Relaxed surfaces of Hg4TeS3 (Pmn21)

Miller indices refer to the conventional cell with roughly a = 8.7 Å, b = 7.5 Å, c = 7.1 Å. A slab's termination, or an adsorbate's site, needn't be the most stable one. Unless it was free, the lattice is the bulk crystal's, which may come from another functional.

A (120) slab with C added as an adsorbate (1 C, 24 Hg, 18 S and 6 Te atoms), relaxed in RPBE with the first 32 atoms held:
49
Lattice="7.2225 0 0 0 19.2437 0 0 0 24.0584" pbc="T T F"
S 7.068 16.604 5.43
Hg 1.649 18.125 5.619
Hg 5.277 18.14 5.629
S 3.453 0.415 5.727
S 6.524 4.996 6.645
Te 2.937 7.906 6.817
Hg 4.108 5.426 7.238
Te 6.632 12.421 7.282
Hg 0.372 7.105 7.52
S 2.928 15.232 7.875
Hg 4.052 13.002 8.048
Hg 0.428 14.827 8.268
S 6.555 0.875 8.379
Hg 0.025 3.334 8.509
S 2.847 3.611 8.647
Hg 4.104 1.392 8.713
S 6.503 8.64 9.389
Hg 3.841 8.685 9.492
S 2.908 11.164 9.613
Hg 0.261 11.063 9.732
Hg 3.873 16.062 10.168
S 6.519 16.219 10.175
Te 2.902 18.746 10.507
Hg 0.014 18.77 10.563
Hg 3.625 4.525 10.995
Te 6.514 4.549 11.052
S 2.908 7.076 11.383
Hg 0.261 7.232 11.391
Hg 3.873 12.232 11.826
S 6.519 12.131 11.946
Hg 0.23 14.61 12.067
S 2.892 14.655 12.17
Hg 3.827 1.13 12.536
S 6.462 0.667 12.873
Hg 0.523 3.021 13.045
Hg 4.093 8.507 13.245
S 3.028 3.316 13.356
Hg 0.418 10.302 13.483
S 6.552 8.03 13.693
Te 3.008 10.84 14.279
Hg 7.175 18.126 14.378
Hg 4.014 15.518 14.731
Te 6.901 14.673 14.961
C 0.638 16.464 15.464
S 7.085 3.617 15.915
Hg 5.262 5.098 16.308
S 2.082 16.505 16.295
Hg 1.682 5.092 16.351
S 3.474 6.553 16.811

A (120) slab with C added as an adsorbate (1 C, 24 Hg, 18 S and 6 Te atoms), relaxed in RPBE with the first 32 atoms held:
49
Lattice="7.2225 0 0 0 19.2437 0 0 0 24.0584" pbc="T T F"
S 7.068 16.604 5.43
Hg 1.649 18.125 5.619
Hg 5.277 18.14 5.629
S 3.453 0.415 5.727
S 6.524 4.996 6.645
Te 2.937 7.906 6.817
Hg 4.108 5.426 7.238
Te 6.632 12.421 7.282
Hg 0.372 7.105 7.52
S 2.928 15.232 7.875
Hg 4.052 13.002 8.048
Hg 0.428 14.827 8.268
S 6.555 0.875 8.379
Hg 0.025 3.334 8.509
S 2.847 3.611 8.647
Hg 4.104 1.392 8.713
S 6.503 8.64 9.389
Hg 3.841 8.685 9.492
S 2.908 11.164 9.613
Hg 0.261 11.063 9.732
Hg 3.873 16.062 10.168
S 6.519 16.219 10.175
Te 2.902 18.746 10.507
Hg 0.014 18.77 10.563
Hg 3.625 4.525 10.995
Te 6.514 4.549 11.052
S 2.908 7.076 11.383
Hg 0.261 7.232 11.391
Hg 3.873 12.232 11.826
S 6.519 12.131 11.946
Hg 0.23 14.61 12.067
S 2.892 14.655 12.17
Hg 0.599 2.551 12.765
S 6.467 0.452 12.912
Hg 3.667 0.758 13.022
S 2.943 3.219 13.195
Hg 4.05 8.388 13.462
Hg 0.455 9.3 13.543
Hg 3.978 16.202 14.002
C 6.024 7.794 14.178
Te 2.736 10.739 14.162
Hg 0.544 17.853 14.376
Te 6.538 15.418 14.752
S 2.95 18.343 14.899
S 6.46 6.833 15.385
S 6.976 2.238 16.947
Hg 1.564 3.032 18.24
Hg 5.164 3.034 18.236
S 3.365 3.833 19.537

A (120) slab with C added as an adsorbate (1 C, 24 Hg, 18 S and 6 Te atoms), relaxed in RPBE with the first 32 atoms held:
49
Lattice="7.2225 0 0 0 19.2437 0 0 0 24.0584" pbc="T T F"
S 7.068 16.604 5.43
Hg 1.649 18.125 5.619
Hg 5.277 18.14 5.629
S 3.453 0.415 5.727
S 6.524 4.996 6.645
Te 2.937 7.906 6.817
Hg 4.108 5.426 7.238
Te 6.632 12.421 7.282
Hg 0.372 7.105 7.52
S 2.928 15.232 7.875
Hg 4.052 13.002 8.048
Hg 0.428 14.827 8.268
S 6.555 0.875 8.379
Hg 0.025 3.334 8.509
S 2.847 3.611 8.647
Hg 4.104 1.392 8.713
S 6.503 8.64 9.389
Hg 3.841 8.685 9.492
S 2.908 11.164 9.613
Hg 0.261 11.063 9.732
Hg 3.873 16.062 10.168
S 6.519 16.219 10.175
Te 2.902 18.746 10.507
Hg 0.014 18.77 10.563
Hg 3.625 4.525 10.995
Te 6.514 4.549 11.052
S 2.908 7.076 11.383
Hg 0.261 7.232 11.391
Hg 3.873 12.232 11.826
S 6.519 12.131 11.946
Hg 0.23 14.61 12.067
S 2.892 14.655 12.17
S 6.425 0.419 12.908
Hg 0.413 2.69 12.892
Hg 3.583 0.741 13.062
S 2.893 3.174 13.195
Hg 3.2 8.657 13.548
C 7.142 11.45 13.456
S 6.426 7.161 13.828
Hg 6.471 9.496 13.87
Te 1.951 11.344 14.023
Hg 3.999 16.223 14.077
Hg 0.454 17.865 14.284
Te 6.547 15.34 14.728
S 2.87 18.284 14.918
S 6.648 3.692 15.743
Hg 4.818 5.228 15.724
Hg 1.17 5.322 15.766
S 3.028 6.793 15.98

A (120) slab with C added as an adsorbate (1 C, 24 Hg, 18 S and 6 Te atoms), relaxed in RPBE with the first 32 atoms held:
49
Lattice="7.2225 0 0 0 19.2437 0 0 0 24.0584" pbc="T T F"
S 7.068 16.604 5.43
Hg 1.649 18.125 5.619
Hg 5.277 18.14 5.629
S 3.453 0.415 5.727
S 6.524 4.996 6.645
Te 2.937 7.906 6.817
Hg 4.108 5.426 7.238
Te 6.632 12.421 7.282
Hg 0.372 7.105 7.52
S 2.928 15.232 7.875
Hg 4.052 13.002 8.048
Hg 0.428 14.827 8.268
S 6.555 0.875 8.379
Hg 0.025 3.334 8.509
S 2.847 3.611 8.647
Hg 4.104 1.392 8.713
S 6.503 8.64 9.389
Hg 3.841 8.685 9.492
S 2.908 11.164 9.613
Hg 0.261 11.063 9.732
Hg 3.873 16.062 10.168
S 6.519 16.219 10.175
Te 2.902 18.746 10.507
Hg 0.014 18.77 10.563
Hg 3.625 4.525 10.995
Te 6.514 4.549 11.052
S 2.908 7.076 11.383
Hg 0.261 7.232 11.391
Hg 3.873 12.232 11.826
S 6.519 12.131 11.946
Hg 0.23 14.61 12.067
S 2.892 14.655 12.17
S 6.425 0.547 12.838
Hg 0.541 2.738 12.882
Hg 3.551 0.679 13.189
S 2.99 3.165 13.196
Hg 4.054 8.48 13.291
Hg 0.424 10.307 13.511
S 6.544 8.063 13.694
Hg 3.263 16.365 13.811
Hg 6.838 17.614 13.966
C 7.083 15.496 14.156
Te 3.014 10.885 14.265
S 3.548 18.286 15.111
S 7.093 3.65 15.853
Te 6.963 14.532 15.889
Hg 1.693 5.17 15.953
Hg 5.288 5.183 15.95
S 3.484 6.705 16.134

A (120) slab with C added as an adsorbate (1 C, 24 Hg, 18 S and 6 Te atoms), relaxed in RPBE with the first 32 atoms held:
49
Lattice="7.2225 0 0 0 19.2437 0 0 0 24.0584" pbc="T T F"
S 7.068 16.604 5.43
Hg 1.649 18.125 5.619
Hg 5.277 18.14 5.629
S 3.453 0.415 5.727
S 6.524 4.996 6.645
Te 2.937 7.906 6.817
Hg 4.108 5.426 7.238
Te 6.632 12.421 7.282
Hg 0.372 7.105 7.52
S 2.928 15.232 7.875
Hg 4.052 13.002 8.048
Hg 0.428 14.827 8.268
S 6.555 0.875 8.379
Hg 0.025 3.334 8.509
S 2.847 3.611 8.647
Hg 4.104 1.392 8.713
S 6.503 8.64 9.389
Hg 3.841 8.685 9.492
S 2.908 11.164 9.613
Hg 0.261 11.063 9.732
Hg 3.873 16.062 10.168
S 6.519 16.219 10.175
Te 2.902 18.746 10.507
Hg 0.014 18.77 10.563
Hg 3.625 4.525 10.995
Te 6.514 4.549 11.052
S 2.908 7.076 11.383
Hg 0.261 7.232 11.391
Hg 3.873 12.232 11.826
S 6.519 12.131 11.946
Hg 0.23 14.61 12.067
S 2.892 14.655 12.17
S 6.459 0.449 12.905
Hg 0.487 2.703 12.898
Hg 3.63 0.716 13.067
Hg 3.236 8.892 13.096
S 2.961 3.17 13.181
Hg 6.889 10.161 13.247
C 3.513 10.94 13.698
S 0.047 7.965 13.896
Hg 3.968 16.181 14.066
Hg 0.475 17.87 14.295
Te 6.542 15.369 14.726
S 2.895 18.285 14.92
Te 3.429 11.536 15.59
S 7.14 3.607 15.804
Hg 1.75 5.101 16.086
Hg 5.328 5.12 16.075
S 3.534 6.601 16.456

A (120) slab (24 Hg, 18 S and 6 Te atoms), relaxed in RPBE with the first 32 atoms held:
48
Lattice="7.2225 0 0 0 19.2437 0 0 0 24.0584" pbc="T T F"
S 7.068 16.604 5.43
Hg 1.649 18.125 5.619
Hg 5.277 18.14 5.629
S 3.453 0.415 5.727
S 6.524 4.996 6.645
Te 2.937 7.906 6.817
Hg 4.108 5.426 7.238
Te 6.632 12.421 7.282
Hg 0.372 7.105 7.52
S 2.928 15.232 7.875
Hg 4.052 13.002 8.048
Hg 0.428 14.827 8.268
S 6.555 0.875 8.379
Hg 0.025 3.334 8.509
S 2.847 3.611 8.647
Hg 4.104 1.392 8.713
S 6.503 8.64 9.389
Hg 3.841 8.685 9.492
S 2.908 11.164 9.613
Hg 0.261 11.063 9.732
Hg 3.873 16.062 10.168
S 6.519 16.219 10.175
Te 2.902 18.746 10.507
Hg 0.014 18.77 10.563
Hg 3.625 4.525 10.995
Te 6.514 4.549 11.052
S 2.908 7.076 11.383
Hg 0.261 7.232 11.391
Hg 3.873 12.232 11.826
S 6.519 12.131 11.946
Hg 0.23 14.61 12.067
S 2.892 14.655 12.17
Hg 0.487 2.656 12.845
S 6.455 0.438 12.911
Hg 3.627 0.722 13.048
S 2.938 3.179 13.182
Hg 4.037 8.471 13.293
Hg 0.434 10.287 13.509
S 6.535 8.057 13.685
Hg 3.982 16.193 14.036
Te 3.014 10.875 14.274
Hg 0.495 17.867 14.321
Te 6.545 15.388 14.742
S 2.911 18.302 14.914
S 7.053 3.634 15.847
Hg 1.653 5.153 15.952
Hg 5.249 5.166 15.963
S 3.446 6.686 16.157

A (120) slab with N added as an adsorbate (24 Hg, 1 N, 18 S and 6 Te atoms, net moment 1 μB), relaxed in RPBE with the first 32 atoms held:
49
Lattice="7.2225 0 0 0 19.2437 0 0 0 24.0584" pbc="T T F"
S 7.068 16.604 5.43
Hg 1.649 18.125 5.619
Hg 5.277 18.14 5.629
S 3.453 0.415 5.727
S 6.524 4.996 6.645
Te 2.937 7.906 6.817
Hg 4.108 5.426 7.238
Te 6.632 12.421 7.282
Hg 0.372 7.105 7.52
S 2.928 15.232 7.875
Hg 4.052 13.002 8.048
Hg 0.428 14.827 8.268
S 6.555 0.875 8.379
Hg 0.025 3.334 8.509
S 2.847 3.611 8.647
Hg 4.104 1.392 8.713
S 6.503 8.64 9.389
Hg 3.841 8.685 9.492
S 2.908 11.164 9.613
Hg 0.261 11.063 9.732
Hg 3.873 16.062 10.168
S 6.519 16.219 10.175
Te 2.902 18.746 10.507
Hg 0.014 18.77 10.563
Hg 3.625 4.525 10.995
Te 6.514 4.549 11.052
S 2.908 7.076 11.383
Hg 0.261 7.232 11.391
Hg 3.873 12.232 11.826
S 6.519 12.131 11.946
Hg 0.23 14.61 12.067
S 2.892 14.655 12.17
S 6.451 0.435 12.884
Hg 0.47 2.691 12.915
Hg 3.62 0.744 13.042
S 2.946 3.209 13.21
Hg 4.063 8.536 13.21
Hg 0.429 10.284 13.515
S 6.518 8.058 13.682
Hg 3.981 16.21 14.04
Te 3.007 10.877 14.28
Hg 0.482 17.876 14.301
Te 6.542 15.392 14.739
S 2.897 18.313 14.903
S 6.758 3.111 15.728
Hg 5.038 4.837 15.837
Hg 1.063 4.763 16.445
S 3.638 6.737 16.501
N 2.179 6.383 17.056

A (120) slab with N added as an adsorbate (24 Hg, 1 N, 18 S and 6 Te atoms, net moment 1 μB), relaxed in RPBE with the first 32 atoms held:
49
Lattice="7.2225 0 0 0 19.2437 0 0 0 24.0584" pbc="T T F"
S 7.068 16.604 5.43
Hg 1.649 18.125 5.619
Hg 5.277 18.14 5.629
S 3.453 0.415 5.727
S 6.524 4.996 6.645
Te 2.937 7.906 6.817
Hg 4.108 5.426 7.238
Te 6.632 12.421 7.282
Hg 0.372 7.105 7.52
S 2.928 15.232 7.875
Hg 4.052 13.002 8.048
Hg 0.428 14.827 8.268
S 6.555 0.875 8.379
Hg 0.025 3.334 8.509
S 2.847 3.611 8.647
Hg 4.104 1.392 8.713
S 6.503 8.64 9.389
Hg 3.841 8.685 9.492
S 2.908 11.164 9.613
Hg 0.261 11.063 9.732
Hg 3.873 16.062 10.168
S 6.519 16.219 10.175
Te 2.902 18.746 10.507
Hg 0.014 18.77 10.563
Hg 3.625 4.525 10.995
Te 6.514 4.549 11.052
S 2.908 7.076 11.383
Hg 0.261 7.232 11.391
Hg 3.873 12.232 11.826
S 6.519 12.131 11.946
Hg 0.23 14.61 12.067
S 2.892 14.655 12.17
Hg 0.413 2.646 12.811
S 6.353 0.249 12.948
Hg 3.616 0.068 13.223
S 3.599 3.425 13.344
Hg 4.04 8.495 13.26
N 2.534 2.221 13.492
Hg 0.445 10.295 13.507
S 6.533 8.068 13.673
Hg 3.953 15.912 14.242
Te 3.019 10.885 14.282
Hg 0.327 17.724 14.351
Te 6.545 15.159 14.811
S 2.749 17.928 15.164
S 7.207 3.786 15.93
Hg 1.789 5.307 16.122
Hg 5.401 5.311 16.104
S 3.591 6.821 16.351

A (120) slab with N added as an adsorbate (24 Hg, 1 N, 18 S and 6 Te atoms, net moment 1 μB), relaxed in RPBE with the first 32 atoms held:
49
Lattice="7.2225 0 0 0 19.2437 0 0 0 24.0584" pbc="T T F"
S 7.068 16.604 5.43
Hg 1.649 18.125 5.619
Hg 5.277 18.14 5.629
S 3.453 0.415 5.727
S 6.524 4.996 6.645
Te 2.937 7.906 6.817
Hg 4.108 5.426 7.238
Te 6.632 12.421 7.282
Hg 0.372 7.105 7.52
S 2.928 15.232 7.875
Hg 4.052 13.002 8.048
Hg 0.428 14.827 8.268
S 6.555 0.875 8.379
Hg 0.025 3.334 8.509
S 2.847 3.611 8.647
Hg 4.104 1.392 8.713
S 6.503 8.64 9.389
Hg 3.841 8.685 9.492
S 2.908 11.164 9.613
Hg 0.261 11.063 9.732
Hg 3.873 16.062 10.168
S 6.519 16.219 10.175
Te 2.902 18.746 10.507
Hg 0.014 18.77 10.563
Hg 3.625 4.525 10.995
Te 6.514 4.549 11.052
S 2.908 7.076 11.383
Hg 0.261 7.232 11.391
Hg 3.873 12.232 11.826
S 6.519 12.131 11.946
Hg 0.23 14.61 12.067
S 2.892 14.655 12.17
Hg 4.036 0.955 12.792
Hg 0.513 2.546 12.788
S 6.524 0.361 12.914
S 2.91 3.2 13.155
Hg 4.024 8.471 13.293
Hg 0.429 10.286 13.514
N 3.446 15.374 13.467
S 6.525 8.066 13.686
Te 3.006 10.892 14.28
Hg 1.983 16.885 14.878
Te 7.125 15.18 15.025
Hg 5.355 17.174 15.033
S 3.535 18.72 15.274
S 7.042 3.673 15.865
Hg 1.639 5.194 15.914
Hg 5.244 5.211 15.927
S 3.434 6.731 16.078

A (120) slab with H added as an adsorbate (1 H, 24 Hg, 18 S and 6 Te atoms), relaxed in RPBE with the first 32 atoms held:
49
Lattice="7.2225 0 0 0 19.2437 0 0 0 24.0584" pbc="T T F"
S 7.068 16.604 5.43
Hg 1.649 18.125 5.619
Hg 5.277 18.14 5.629
S 3.453 0.415 5.727
S 6.524 4.996 6.645
Te 2.937 7.906 6.817
Hg 4.108 5.426 7.238
Te 6.632 12.421 7.282
Hg 0.372 7.105 7.52
S 2.928 15.232 7.875
Hg 4.052 13.002 8.048
Hg 0.428 14.827 8.268
S 6.555 0.875 8.379
Hg 0.025 3.334 8.509
S 2.847 3.611 8.647
Hg 4.104 1.392 8.713
S 6.503 8.64 9.389
Hg 3.841 8.685 9.492
S 2.908 11.164 9.613
Hg 0.261 11.063 9.732
Hg 3.873 16.062 10.168
S 6.519 16.219 10.175
Te 2.902 18.746 10.507
Hg 0.014 18.77 10.563
Hg 3.625 4.525 10.995
Te 6.514 4.549 11.052
S 2.908 7.076 11.383
Hg 0.261 7.232 11.391
Hg 3.873 12.232 11.826
S 6.519 12.131 11.946
Hg 0.23 14.61 12.067
S 2.892 14.655 12.17
Hg 3.875 0.969 12.738
S 6.538 0.588 12.943
Hg 0.568 2.922 12.966
S 3.047 3.281 13.297
Hg 4.051 8.483 13.255
Hg 0.438 10.304 13.529
S 6.539 8.066 13.693
Hg 4.069 15.805 14.105
Te 3.028 10.878 14.283
Hg 7.206 17.888 14.344
S 2.828 18.086 14.611
Te 6.642 15.292 14.954
S 7.095 3.722 15.883
H 3.095 18.221 15.933
Hg 5.281 5.25 16.049
Hg 1.697 5.237 16.078
S 3.484 6.76 16.337

A (120) slab with H added as an adsorbate (1 H, 24 Hg, 18 S and 6 Te atoms), relaxed in RPBE with the first 32 atoms held:
49
Lattice="7.2225 0 0 0 19.2437 0 0 0 24.0584" pbc="T T F"
S 7.068 16.604 5.43
Hg 1.649 18.125 5.619
Hg 5.277 18.14 5.629
S 3.453 0.415 5.727
S 6.524 4.996 6.645
Te 2.937 7.906 6.817
Hg 4.108 5.426 7.238
Te 6.632 12.421 7.282
Hg 0.372 7.105 7.52
S 2.928 15.232 7.875
Hg 4.052 13.002 8.048
Hg 0.428 14.827 8.268
S 6.555 0.875 8.379
Hg 0.025 3.334 8.509
S 2.847 3.611 8.647
Hg 4.104 1.392 8.713
S 6.503 8.64 9.389
Hg 3.841 8.685 9.492
S 2.908 11.164 9.613
Hg 0.261 11.063 9.732
Hg 3.873 16.062 10.168
S 6.519 16.219 10.175
Te 2.902 18.746 10.507
Hg 0.014 18.77 10.563
Hg 3.625 4.525 10.995
Te 6.514 4.549 11.052
S 2.908 7.076 11.383
Hg 0.261 7.232 11.391
Hg 3.873 12.232 11.826
S 6.519 12.131 11.946
Hg 0.23 14.61 12.067
S 2.892 14.655 12.17
Hg 0.509 2.605 12.797
S 6.447 0.425 12.92
Hg 3.641 0.697 13.053
S 2.927 3.179 13.205
Hg 3.476 8.336 13.474
S 6.578 8.465 13.606
Hg 0.685 10.852 13.583
Hg 3.972 16.172 14.079
Hg 0.487 17.87 14.343
H 0.051 7.788 14.549
Te 3.231 10.877 14.527
Te 6.549 15.371 14.75
S 2.906 18.293 14.936
S 6.938 3.438 15.961
Hg 1.562 4.928 15.984
Hg 5.136 4.966 15.995
S 3.337 6.514 16.107

A (011) slab (48 Hg, 36 S and 12 Te atoms), relaxed in r2SCAN+rVV10 with the first 40 atoms held:
96
Lattice="10.1925 0 0 0 17.0674 0 0 0 29.5273" pbc="T T F"
Te 8.169 0 11.45
S 8.255 4.267 11.361
Te 8.169 8.534 11.45
S 8.255 12.801 11.361
Hg 3.719 2.021 12.219
Hg 3.719 6.513 12.219
Hg 3.719 10.554 12.219
Hg 3.719 15.047 12.219
S 1.331 2.098 13.156
S 1.331 6.435 13.156
S 1.331 10.632 13.156
S 1.331 14.969 13.156
Hg 6.963 4.267 13.546
Hg 6.963 12.801 13.546
Hg 6.891 0 13.94
Hg 6.891 8.534 13.94
S 5.521 2.168 14.016
S 5.521 6.365 14.016
S 5.521 10.702 14.016
S 5.521 14.899 14.016
Hg 1.182 4.267 14.521
Hg 1.182 12.801 14.521
Hg 0.786 0 14.572
Hg 0.786 8.534 14.572
S 8.727 0 15.747
Te 8.821 4.267 15.665
S 8.727 8.534 15.747
Te 8.821 12.801 15.665
Hg 4.459 2.246 16.351
S 2.89 4.267 16.45
Hg 4.459 6.287 16.351
Hg 4.459 10.78 16.351
S 2.89 12.801 16.45
Hg 4.459 14.821 16.351
Te 2.803 0 16.539
Te 2.803 8.534 16.539
Hg 8.546 2.021 17.308
Hg 8.546 6.513 17.308
Hg 8.546 10.554 17.308
Hg 8.546 15.047 17.308
S 5.693 1.774 7.496
S 5.693 10.307 7.496
S 6.62 6.348 7.616
S 6.62 14.882 7.616
Hg 6.235 4.03 7.787
Hg 6.235 12.564 7.787
Hg 8.857 6.316 8.211
Hg 8.857 14.85 8.211
S 0.427 2.141 8.8
S 0.427 10.675 8.8
S 0.877 6.447 8.991
S 0.877 14.98 8.991
Hg 6.624 0.825 9.436
Hg 1.889 4.072 9.379
Hg 6.624 9.359 9.436
Hg 1.889 12.606 9.379
Hg 2.111 0.655 9.55
Hg 2.111 9.189 9.55
Te 4.281 4.277 10.591
Te 4.281 12.811 10.591
S 4.073 8.497 10.666
S 4.073 17.031 10.666
Hg 9.761 2.3 11.35
Hg 9.87 6.13 11.327
Hg 9.761 10.834 11.35
Hg 9.87 14.663 11.327
S 6.144 2.103 18.301
S 6.159 6.401 18.257
S 6.144 10.637 18.301
S 6.159 14.934 18.257
Hg 1.757 4.289 18.736
Hg 1.757 12.822 18.736
S 0.323 2.074 18.988
S 0.323 10.608 18.988
S 0.112 6.315 19.121
Hg 1.674 8.313 19.082
S 0.112 14.848 19.121
Hg 1.674 16.846 19.082
Hg 5.921 4.27 19.755
Hg 5.827 8.455 19.778
Hg 5.921 12.804 19.755
Hg 5.827 16.989 19.778
Hg 8.848 2.221 20.786
Hg 8.848 10.754 20.786
S 3.436 8.241 20.91
S 3.436 16.774 20.91
Te 3.379 4.66 21.003
Hg 8.624 6.35 21.028
Te 3.379 13.193 21.003
Hg 8.624 14.884 21.028
Hg 3.399 2.05 21.072
Hg 3.399 10.583 21.072
S 7.629 4.187 21.667
S 7.629 12.721 21.667
Te 7.55 0.105 22
Te 7.55 8.638 22

A (100) slab (16 Hg, 12 S and 4 Te atoms), relaxed in r2SCAN+rVV10 with the first 16 atoms held:
32
Lattice="7.0142 0 0 0 7.3951 0 0 0 29.3069" pbc="T T F"
S 6.295 1.338 11.397
Hg 3.721 1.427 11.397
Te 2.794 6.181 11.397
Hg 6.992 6.291 11.397
Hg 0.29 2.544 13.417
S 6.34 4.922 13.495
S 2.833 2.474 13.565
Hg 3.797 4.851 13.643
Hg 3.485 1.104 15.664
Te 6.301 1.214 15.664
Hg 0.214 5.968 15.664
S 2.788 6.057 15.664
Hg 3.797 4.851 17.684
S 2.833 2.474 17.762
S 6.34 4.922 17.832
Hg 0.29 2.544 17.91
Te 6.321 1.385 6.803
S 2.758 6.075 6.992
Hg 3.782 0.826 7.694
Hg 0.406 6.434 7.735
Hg 3.705 4.923 9.017
Hg 0.155 2.423 9.226
S 2.77 2.514 9.28
S 6.27 4.898 9.342
Hg 3.95 1.066 19.541
Hg 0.244 6.564 19.569
S 6.397 1.453 20.054
Te 2.908 5.982 20.092
Hg 1.104 3.532 21.833
Hg 4.618 3.698 21.906
S 2.928 2.065 22.026
S 6.438 5.172 21.978

A (120) slab (32 Hg, 24 S and 8 Te atoms), relaxed in r2SCAN+rVV10:
64
Lattice="7.0142 0 0 0 18.6006 0 0 0 27.5017" pbc="T T F"
Te 6.276 1.361 6.84
S 2.774 3.887 7.528
Hg 3.789 1.652 7.927
Hg 0.403 3.522 8.095
S 6.305 8.453 8.06
Hg 4.509 9.95 8.316
Hg 0.995 10.063 8.337
S 2.8 11.574 8.411
S 6.289 15.991 8.927
Hg 0.052 18.358 8.933
S 2.64 18.573 9.388
Hg 4.028 16.531 9.579
Hg 3.583 4.862 9.717
Te 2.775 7.508 9.843
S 6.187 4.801 9.851
Te 6.327 12.249 10.271
Hg 0.101 7.078 10.467
S 2.72 14.728 10.915
Hg 3.674 12.336 11.038
Hg 0.125 14.854 11.053
S 6.199 0.824 11.32
Hg 3.68 1.157 11.59
Hg 0.103 3.146 11.685
S 2.668 3.462 11.727
Hg 3.617 8.377 12.324
S 6.214 8.406 12.408
Hg 0.145 10.85 12.468
S 2.724 10.787 12.764
Hg 3.679 15.453 13.157
S 6.229 15.645 13.265
Te 2.659 18.081 13.543
Hg 6.846 18.174 13.452
Hg 3.339 4.341 14.049
Te 6.166 4.435 13.959
S 2.722 6.87 14.236
Hg 0.171 7.063 14.345
S 6.231 11.729 14.737
Hg 3.652 11.666 15.034
S 2.707 14.11 15.094
Hg 0.11 14.139 15.177
S 6.175 0.453 15.775
Hg 3.61 0.769 15.817
Hg 0.173 2.758 15.912
S 2.692 3.092 16.182
Hg 3.632 7.662 16.449
Hg 0.167 10.18 16.464
S 6.228 7.788 16.587
Hg 3.608 15.438 17.035
Te 2.82 10.267 17.23
Te 6.282 15.008 17.659
S 2.68 17.715 17.651
Hg 0.076 17.654 17.784
Hg 0.521 5.985 17.923
S 6.147 3.943 18.114
Hg 3.559 4.157 18.569
S 2.782 6.525 18.574
S 6.307 10.941 19.09
Hg 4.502 12.453 19.164
Hg 1.002 12.566 19.185
Hg 3.91 0.393 19.406
S 2.797 14.063 19.442
Hg 0.282 2.263 19.575
S 6.281 0.028 19.974
Te 2.769 2.554 20.662

A (120) slab (48 Hg, 36 S and 12 Te atoms), relaxed in r2SCAN+rVV10:
96
Lattice="7.0142 0 0 0 18.6006 0 0 0 34.2872" pbc="T T F"
Te 6.319 1.356 6.888
S 2.768 3.841 7.475
Hg 3.811 1.62 7.925
S 6.342 8.443 8.055
Hg 0.412 3.531 8.157
Hg 4.544 9.942 8.289
Hg 1.029 10.062 8.314
S 2.837 11.574 8.346
S 6.294 16.089 8.855
Hg 0.035 18.482 9.116
S 2.677 18.525 9.382
Hg 3.651 4.904 9.565
Hg 4.02 16.402 9.634
S 6.21 4.773 9.932
Te 2.812 7.522 9.856
Te 6.369 12.222 10.276
Hg 0.142 7.053 10.454
Hg 0.111 14.88 10.898
Hg 3.695 12.338 10.958
S 2.72 14.712 10.996
S 6.219 0.853 11.43
Hg 3.652 1.119 11.532
S 2.698 3.463 11.615
Hg 0.141 3.163 11.855
Hg 3.668 8.263 12.383
S 6.256 8.405 12.387
Hg 0.181 10.853 12.501
S 2.762 10.73 12.654
Hg 3.679 15.56 13.24
S 6.248 15.621 13.172
Hg 6.899 18.087 13.508
Te 2.706 18.146 13.612
Hg 3.44 4.292 13.873
Te 6.243 4.477 14.104
S 2.798 6.813 14.3
Hg 0.281 7.129 14.31
S 6.272 11.665 14.782
Hg 3.705 11.76 14.806
Hg 0.18 14.033 14.974
S 2.743 14.122 15.129
S 6.265 0.49 15.803
Hg 3.722 0.635 16.012
S 2.781 3.007 16.014
Hg 0.241 2.809 16.11
Hg 3.755 7.681 16.503
S 6.295 7.866 16.541
Te 2.744 10.265 16.939
Hg 6.943 10.36 16.898
Te 6.251 15.191 17.348
Hg 3.436 15.096 17.39
S 2.788 17.59 17.746
Hg 0.248 17.775 17.784
Hg 3.748 4.046 18.178
S 6.288 3.848 18.273
Hg 0.215 6.22 18.276
S 2.758 6.366 18.485
S 6.25 11.334 19.158
Hg 3.687 11.422 19.313
Hg 0.198 13.696 19.481
S 2.765 13.791 19.505
S 6.305 0.043 19.987
Hg 3.788 18.327 19.977
Te 2.736 2.378 20.184
Hg 6.947 2.563 20.414
Te 6.213 7.31 20.675
Hg 3.392 7.368 20.779
Hg 0.171 9.896 21.047
S 2.741 9.835 21.115
S 6.269 14.725 21.633
Hg 3.689 14.603 21.786
S 2.749 17.051 21.9
Hg 0.161 17.193 21.905
Hg 3.648 3.693 22.432
S 6.205 3.392 22.673
Hg 0.145 5.736 22.755
S 2.712 6.002 22.857
S 6.227 10.744 23.292
Hg 0.188 13.118 23.329
Hg 3.618 10.576 23.389
Hg 3.65 18.403 23.833
Te 2.862 13.234 24.011
S 2.703 2.082 24.356
Te 6.319 17.934 24.431
Hg 0.144 1.951 24.723
Hg 0.513 9.054 24.653
S 6.184 6.93 24.906
Hg 3.542 6.974 25.171
S 2.787 9.367 25.432
S 6.344 13.882 25.941
Hg 4.536 15.394 25.973
Hg 1.037 15.514 25.998
Hg 3.919 3.324 26.13
S 2.834 17.013 26.232
Hg 0.304 5.235 26.362
S 6.275 3.014 26.812
Te 2.812 5.5 27.399
